Relaxed crystal structures

Fe5Ga2Si (R-3m), relaxed in PBEsol:
{"group": "R-3m", "cell": {"a": 3.963, "c": 19.436}, "sites": [["Fe", "3a", 0, 0, 0], ["Fe", "6c", 0, 0, 0.1263], ["Fe", "6c", 0, 0, 0.3776], ["Ga", "6c", 0, 0, 0.2536], ["Si", "3b", 0, 0, 0.5]]}
